Relaxed structures: P2/c MgWO4(010) on P2/c ScTaO4(010)

1 cell of MgWO4(010) on 1 of ScTaO4(010), with [100] along [100]; the film is strained by +4.6% and +2.5% in the plane and −2.7% along its normal. The learned potential PET-MAD placed the film on the substrate, for up to three pairs of terminations. DFT then relaxed up to 6 Å on each side of the interface, with the rest of the substrate held and the rest of the film rigid, and the same atoms of each slab alone.

The interface (8 Mg, 64 O, 8 Sc, 8 Ta and 8 W atoms), relaxed in r2SCAN+rVV10:
96
Lattice="4.8034 0 0 0.1299 5.1068 0 0 0 57.6" pbc="T T F"
O 3.561 0.28 7.109
O 1.292 2.287 7.108
Sc 4.893 3.837 7.718
Ta 2.425 1.281 8.195
O 3.543 2.829 8.728
O 1.44 4.843 8.732
O 3.469 0.292 9.882
O 1.389 2.269 9.879
Ta 2.499 3.831 10.34
Sc 0.033 1.276 11.099
O 3.742 3.024 11.496
O 1.253 4.637 11.497
O 3.681 0.482 12.774
O 1.187 2.072 12.774
Sc 0.097 3.83 13.129
Ta 2.434 1.277 13.954
O 3.522 2.881 14.362
O 1.476 4.779 14.362
O 3.458 0.328 15.559
O 1.411 2.226 15.559
Ta 2.499 3.83 15.968
Sc 0.032 1.277 16.792
O 3.746 3.035 17.148
O 1.252 4.625 17.148
O 3.681 0.482 18.449
O 1.187 2.072 18.449
Sc 0.097 3.83 18.804
Ta 2.434 1.277 19.629
O 3.522 2.881 20.038
O 1.476 4.779 20.038
O 3.458 0.328 21.235
O 1.411 2.226 21.235
Ta 2.499 3.83 21.643
Sc 0.032 1.277 22.468
O 3.746 3.035 22.823
O 1.252 4.625 22.823
O 3.687 0.477 24.118
O 1.187 2.071 24.12
Sc 0.101 3.83 24.48
Ta 2.435 1.271 25.288
O 3.528 2.87 25.695
O 1.485 4.777 25.7
O 3.472 0.322 26.905
O 1.423 2.213 26.914
Ta 2.518 3.818 27.328
Sc 0.039 1.26 28.086
O 3.778 3.022 28.47
O 1.271 4.628 28.478
O 3.701 0.52 29.833
O 1.272 2.029 29.803
Mg 0.125 3.827 30.037
W 2.424 1.233 30.913
O 3.563 2.819 31.282
O 1.594 4.785 31.288
O 3.577 0.194 32.521
O 1.606 2.142 32.526
W 2.745 3.739 32.897
Mg 0.237 1.135 33.717
O 3.905 2.952 33.998
O 1.465 4.44 33.967
O 3.868 0.394 35.337
O 1.422 1.896 35.337
Mg 0.307 3.699 35.611
W 2.645 1.146 36.424
O 3.693 2.724 36.799
O 1.727 4.673 36.797
O 3.628 0.17 38.031
O 1.661 2.122 38.03
W 2.71 3.699 38.406
Mg 0.243 1.146 39.218
O 3.933 2.948 39.492
O 1.486 4.449 39.492
O 3.868 0.394 40.835
O 1.422 1.896 40.835
Mg 0.307 3.699 41.108
W 2.645 1.146 41.921
O 3.693 2.724 42.296
O 1.727 4.673 42.295
O 3.628 0.17 43.528
O 1.661 2.122 43.528
W 2.71 3.699 43.904
Mg 0.243 1.146 44.716
O 3.933 2.948 44.989
O 1.486 4.449 44.99
O 3.856 0.387 46.318
O 1.428 1.904 46.319
Mg 0.308 3.7 46.628
W 2.646 1.15 47.396
O 3.705 2.682 47.814
O 1.708 4.724 47.817
O 3.641 0.132 49.023
O 1.631 2.182 49.02
W 2.696 3.709 49.492
Mg 0.232 1.16 49.909
O 3.834 2.801 50.511
O 1.565 4.619 50.515

The strained slab of P2/c MgWO4(010) alone (8 Mg, 32 O and 8 W atoms), relaxed in r2SCAN+rVV10:
48
Lattice="4.8034 0 0 0.1299 5.1068 0 0 0 34.56" pbc="T T F"
O 3.822 0.215 6.925
O 1.561 2.014 6.922
Mg 0.353 3.673 7.509
W 2.687 1.112 7.954
O 3.767 2.645 8.414
O 1.751 4.687 8.416
O 3.699 0.09 9.624
O 1.708 2.113 9.625
W 2.775 3.657 10.033
Mg 0.307 1.098 10.816
O 3.983 2.898 11.116
O 1.558 4.407 11.114
O 3.932 0.347 12.455
O 1.486 1.848 12.455
Mg 0.372 3.651 12.729
W 2.709 1.098 13.541
O 3.757 2.677 13.917
O 1.792 4.626 13.915
O 3.693 0.123 15.149
O 1.726 2.074 15.148
W 2.775 3.652 15.524
Mg 0.308 1.098 16.337
O 3.998 2.901 16.61
O 1.551 4.402 16.61
O 3.932 0.347 17.953
O 1.486 1.848 17.953
Mg 0.372 3.651 18.226
W 2.709 1.098 19.039
O 3.757 2.677 19.414
O 1.792 4.626 19.413
O 3.693 0.123 20.646
O 1.726 2.074 20.646
W 2.775 3.652 21.022
Mg 0.308 1.098 21.834
O 3.998 2.901 22.107
O 1.551 4.402 22.108
O 3.921 0.339 23.436
O 1.493 1.857 23.437
Mg 0.372 3.652 23.746
W 2.711 1.103 24.514
O 3.769 2.635 24.932
O 1.772 4.676 24.935
O 3.705 0.084 26.141
O 1.696 2.135 26.139
W 2.761 3.661 26.61
Mg 0.297 1.113 27.027
O 3.899 2.753 27.629
O 1.63 4.571 27.633
